Relaxed surfaces of HfGe2 (Cmcm)

Miller indices refer to the conventional cell with roughly a = 3.8 Å, b = 15.0 Å, c = 3.8 Å. A slab's termination, or an adsorbate's site, needn't be the most stable one. Unless it was free, the lattice is the bulk crystal's, which may come from another functional.

A (001) slab (16 Ge and 8 Hf atoms), relaxed in r2SCAN:
24
Lattice="3.7878 0 0 1.8939 7.5232 0 0 0 28.113" pbc="T T F"
Ge 1.895 0.527 7.379
Ge 3.788 3.825 7.456
Hf 1.894 5.996 7.672
Ge 1.894 3.735 9.24
Hf 3.788 1.567 9.25
Ge 3.788 6.644 9.458
Ge 1.894 0.93 11.218
Ge 3.788 3.747 11.221
Hf 1.894 5.904 11.281
Hf 3.787 1.592 13.112
Ge 1.894 3.746 13.091
Ge 3.788 6.658 13.118
Ge 1.894 0.865 14.995
Ge 3.787 3.777 15.022
Hf 1.894 5.931 15
Hf 3.787 1.619 16.831
Ge 1.894 3.776 16.892
Ge 3.788 6.593 16.895
Ge 1.894 0.879 18.655
Ge 3.787 3.788 18.873
Hf 1.894 5.956 18.863
Hf 3.787 1.527 20.441
Ge 1.894 3.698 20.657
Ge 3.787 6.996 20.734
